Relaxed surfaces of RuLa5Te4 (C2/m)

Miller indices refer to the conventional cell with roughly a = 15.0 Å, b = 4.5 Å, c = 11.1 Å, beta = 119.5°. A slab's termination, or an adsorbate's site, needn't be the most stable one. Unless it was free, the lattice is the bulk crystal's, which may come from another functional.

A (31-2) slab (20 La, 4 Ru and 16 Te atoms), relaxed in r2SCAN:
40
Lattice="10.1136 0 0 -0.0635 10.2021 0 0 0 25.7738" pbc="T T F"
Te 6.037 1.984 7.888
Te 2.021 4.093 7.897
Te 4.152 8.162 7.911
Te 8.1 6.009 8.004
La 0.841 7.57 8.115
La 7.627 9.246 8.084
Ru 9.999 9.78 8.104
La 2.849 0.904 8.199
La 5.059 5.071 8.225
La 9.163 2.873 8.664
La 0.029 0.004 11.198
La 6.395 1.947 11.236
Ru 9.149 2.852 11.182
La 1.762 3.809 11.243
Te 3.228 0.889 11.307
Te 4.94 4.897 11.304
Te 1.003 7.028 11.292
La 4.045 8.012 11.26
Te 7.096 8.94 11.275
La 8.144 5.745 11.596
La 9.163 2.922 14.177
La 3.148 0.655 14.514
Te 6.191 1.64 14.481
Te 2.253 3.77 14.47
La 5.431 4.858 14.53
La 0.798 6.72 14.537
Te 3.965 7.779 14.467
Te 0.034 9.93 14.499
Ru 8.158 5.816 14.592
La 7.164 8.664 14.576
La 8.144 5.795 17.11
La 2.134 3.597 17.548
La 4.344 7.764 17.574
La 6.352 1.097 17.659
Ru 7.245 9.09 17.67
La 9.616 9.624 17.69
Te 9.207 2.658 17.77
Te 3.041 0.506 17.863
Te 5.172 4.575 17.877
Te 1.156 6.683 17.886
